Relaxed structures from a DFT study of the aqueous oxidation of the Si-Ge bond of SiH(GeH3)F-GeH3 (a cluster model of SiGe) by peracetic acid; 3 further explicit waters, multistep oxidation

They can include metastable forms and fragments. Learned potentials proposed many of the starting structures.

The reactants' complex (2 C, 1 F, 2 Ge, 17 H, 6 O and 1 Si atoms, singlet), relaxed in B3LYP-D4 in a continuum of water:
29
pbc="F F F"
F -1.739 -2.237 -2.999
Si -1.045 -1.18 -1.92
Ge 1.201 -1.966 -1.666
Ge -1.302 0.988 -2.9
O -0.186 0.375 0.064
O 0.868 1.33 -0.02
C 1.905 1.023 0.793
C 3.041 1.972 0.571
O 1.897 0.087 1.566
O 0.012 -1.915 2.196
O -2.382 -0.776 2.888
O -2.037 1.48 1.459
H -1.874 -1.366 -0.706
H 1.579 -2.852 -2.874
H 1.351 -2.816 -0.388
H 2.203 -0.8 -1.596
H 0.057 1.707 -3.005
H -1.896 0.876 -4.322
H -2.247 1.863 -2.051
H -0.094 -2.486 1.419
H 2.716 2.89 0.065
H 3.784 1.458 -0.061
H 3.508 2.204 1.538
H 0.589 -1.185 1.881
H -1.522 -1.221 2.671
H -2.382 -0.677 3.852
H -2.264 0.699 2.034
H -0.914 0.872 0.585
H -2.828 1.654 0.926

The products' complex (2 C, 1 F, 2 Ge, 17 H, 6 O and 1 Si atoms, singlet), relaxed in B3LYP-D4 in a continuum of water:
29
pbc="F F F"
F -1.345 -1.882 -2.999
Si -0.549 -1.077 -1.813
Ge 0.471 0.809 -2.871
Ge -3.059 0.498 -0.599
O -1.65 -0.684 -0.674
O 1.594 0.144 0.145
C 2.22 -0.772 0.682
C 3.652 -1.081 0.355
O 1.681 -1.586 1.565
O -1.376 1.042 3.154
O -0.857 -1.349 1.918
O -0.075 2.159 1.035
H 0.366 -2.086 -1.241
H 1.953 0.512 -3.169
H 0.383 2.065 -1.987
H -0.237 1.11 -4.21
H -3.447 0.493 0.88
H -2.507 1.843 -1.088
H -4.14 -0.079 -1.521
H -0.975 1.536 2.394
H 3.666 -1.95 -0.324
H 4.209 -1.358 1.261
H 4.124 -0.228 -0.147
H -2.324 1.239 3.11
H -1.079 -0.531 2.43
H 0.675 -1.418 1.702
H -1.204 -1.172 1.016
H -0.631 2.406 0.28
H 0.459 1.399 0.714

An intermediate (2 C, 1 F, 2 Ge, 17 H, 6 O and 1 Si atoms, singlet), relaxed in B3LYP-D4 in a continuum of water:
29
pbc="F F F"
F -0.476 -1.379 -3.644
Si -0.149 -0.658 -2.102
Ge 0.006 1.571 -2.971
Ge -2.226 -1.388 -1.13
O 0.189 0.016 -0.249
O 1.531 0.527 -0.142
C 2.279 -0.132 0.759
C 3.674 0.415 0.797
O 1.865 -1.048 1.446
O -0.618 -1.931 2.353
O -1.985 0.311 2.886
O -1.132 1.709 0.997
H 1.101 -1.433 -1.908
H 1.382 1.854 -3.625
H -0.208 2.661 -1.896
H -1.05 1.812 -4.078
H -2.877 -0.355 -0.186
H -3.261 -1.709 -2.235
H -2.044 -2.686 -0.305
H -1.094 -2.413 1.659
H 3.803 1.267 0.119
H 4.366 -0.394 0.517
H 3.902 0.715 1.831
H 0.207 -1.616 1.921
H -1.494 -0.549 2.745
H -1.706 0.639 3.756
H -1.523 1.169 1.817
H -0.583 1.005 0.413
H -1.88 2.019 0.457

A reactant or product on its own (1 F, 2 Ge, 7 H, 1 O and 1 Si atoms, singlet), relaxed in B3LYP-D4 in a continuum of water:
12
pbc="F F F"
F 0.709 2.365 -0.306
Si 0.601 0.844 -0.904
Ge -1.728 0.319 -1.03
O 1.43 -0.151 0.069
Ge 1.152 -1.065 1.631
H 1.296 0.909 -2.21
H -1.921 -1.135 -1.506
H -2.392 0.473 0.352
H -2.44 1.258 -2.024
H 1.401 -0.06 2.763
H 2.189 -2.191 1.583
H -0.297 -1.568 1.584
